Relaxed structures: GaAs0.4375P0.5625/In0.25Al0.625Ga0.125As on In0.125Al0.875As(001)

Each layer is strained to the substrate's lattice, and an alloy is one quasirandom cell.

Bulk GaAs0.4375P0.5625, strained in its (001) plane (7 As, 16 Ga and 9 P atoms), relaxed in r2SCAN+rVV10:
32
Lattice="8.0865 0 0 0 8.0865 0 0 0 10.7105" pbc="T T T"
Ga 4.054 4.095 0.705
Ga 4.095 8.034 0.675
Ga 8.033 8.084 0.717
Ga 8.078 4.047 0.751
P 2.037 4.058 2.033
P 6.051 4.056 2.031
As 2.034 8.075 2.034
P 6.05 8.073 2.036
Ga 6.014 2.025 3.307
Ga 6.061 6.06 3.348
Ga 2.076 2.069 3.361
Ga 2.025 6.021 3.401
P 4.067 2.03 4.676
As 8.066 2.029 4.675
P 4.064 6.056 4.674
P 8.064 6.056 4.671
Ga 4.099 4.047 5.98
Ga 8.029 4.096 6.021
Ga 8.037 8.032 6.008
Ga 4.091 8.083 5.965
As 2.034 4.057 7.337
P 6.05 4.058 7.343
As 2.034 8.072 7.333
P 6.05 8.071 7.339
Ga 6.061 2.027 8.622
Ga 2.023 2.02 8.7
Ga 2.077 6.066 8.744
Ga 6.013 6.058 8.669
As 4.064 2.026 10.055
As 8.064 2.028 10.053
P 4.065 6.059 10.054
As 8.068 6.058 10.05

Bulk In0.25Al0.625Ga0.125As, strained in its (001) plane (10 Al, 16 As, 2 Ga and 4 In atoms), relaxed in r2SCAN+rVV10:
32
Lattice="8.0865 0 0 0 8.0865 0 0 0 11.6236" pbc="T T T"
Al 4.098 0.016 0.704
In 8.032 0.022 0.704
Al 4.086 4.028 0.698
Ga 8.032 4.027 0.698
As 2.015 4.042 2.003
As 2.119 0 2.09
As 6.057 4.027 2.202
As 5.967 0.01 2.291
In 2.034 2.044 3.659
Al 6.054 2.035 3.661
In 2.031 6.042 3.657
Ga 6.051 6.046 3.664
As 4.152 2.032 5.172
As 7.981 2.022 5.153
As 4.133 6.055 5.193
As 7.994 6.064 5.173
Al 4.09 0.014 6.567
Al 8.042 0.013 6.564
Al 4.086 4.03 6.561
Al 8.038 4.029 6.561
As 2.023 0.095 7.906
As 2.03 3.949 7.88
As 6.067 -0.001 8.038
As 6.05 4.043 8.013
Al 2.043 2.039 9.413
Al 6.051 2.037 9.423
Al 6.047 6.048 9.423
In 2.047 6.051 9.42
As 8.08 2.116 10.783
As 4.059 2.021 10.872
As 7.982 5.974 10.87
As 4.158 6.067 10.961

A superlattice of the two layers (13 Al, 33 As, 28 Ga, 7 In and 15 P atoms), relaxed in r2SCAN:
96
Lattice="8.0865 0 0 0 8.0865 0 0 0 33.5052" pbc="T T T"
Ga 8.055 4.046 0.742
Ga 4.115 8.07 0.686
Ga 8.011 8.083 0.692
Ga 4.072 4.057 0.761
P 2.022 4.053 2.03
As 2.025 8.074 2.009
P 6.064 4.051 2.073
P 6.058 8.076 2.058
Ga 6.027 2.021 3.336
Ga 2.063 2.062 3.359
Ga 2.021 6.023 3.391
Ga 6.063 6.063 3.37
P 4.059 2.027 4.679
As 8.074 2.025 4.7
P 4.057 6.057 4.679
P 8.071 6.057 4.683
Ga 4.094 4.045 5.989
Ga 8.033 4.097 6.037
Ga 8.04 8.028 6.023
Ga 4.086 8.082 5.976
As 2.033 8.07 7.348
P 6.05 8.07 7.345
As 2.035 4.057 7.357
P 6.049 4.057 7.354
Ga 6.062 2.023 8.635
Ga 2.022 2.015 8.715
Ga 6.015 6.061 8.682
Ga 2.076 6.069 8.759
As 4.064 2.016 10.063
As 8.065 2.023 10.073
P 4.066 6.067 10.062
As 8.069 6.062 10.072
Ga 4.053 4.094 11.401
Ga 4.095 8.032 11.413
Ga 8.08 4.045 11.478
Ga 8.034 8.083 11.462
P 2.06 4.055 12.741
P 6.031 4.054 12.73
As 2.038 8.073 12.786
P 6.048 8.07 12.778
Ga 5.997 2.042 14.026
Ga 2.101 2.086 14.095
Ga 2.044 5.998 14.134
Ga 6.048 6.036 14.07
As 8.061 2.122 15.35
P 8.061 5.963 15.355
P 4.077 6.053 15.447
P 4.083 2.034 15.455
Al 4.086 8.078 16.75
Al 4.087 4.053 16.768
Ga 8.03 4.091 16.788
In 8.044 8.044 16.789
As 2.021 4.056 18.077
As 2.131 8.081 18.164
As 6.051 4.061 18.275
As 5.957 8.077 18.34
In 2.033 2.049 19.718
Al 6.053 2.037 19.695
In 2.042 6.044 19.737
Ga 6.04 6.056 19.747
As 4.159 2.034 21.222
As 7.973 2.023 21.201
As 7.994 6.068 21.239
As 4.133 6.06 21.279
Al 4.09 0.025 22.629
Al 8.04 0.02 22.62
Al 4.087 4.026 22.623
Al 8.036 4.029 22.616
As 2.028 3.948 23.938
As 2.021 0.1 23.96
As 6.068 0.003 24.094
As 6.052 4.043 24.071
Al 2.041 2.038 25.466
Al 6.051 2.037 25.476
In 2.046 6.056 25.476
Al 6.048 6.051 25.475
As 8.078 2.111 26.83
As 4.06 2.018 26.919
As 7.98 5.979 26.927
As 4.161 6.071 27.014
Al 4.102 0.021 28.383
In 8.024 0.028 28.388
Al 4.084 4.025 28.362
Ga 8.032 4.021 28.363
As 2.015 4.035 29.663
As 2.121 0.007 29.761
As 6.056 4.012 29.861
As 5.963 0.02 29.985
In 2.038 2.048 31.333
In 2.026 6.037 31.309
Ga 6.052 6.024 31.315
Al 6.049 2.051 31.36
As 7.995 2.036 32.831
As 4.133 6.031 32.825
As 7.99 6.05 32.813
As 4.136 2.052 32.866
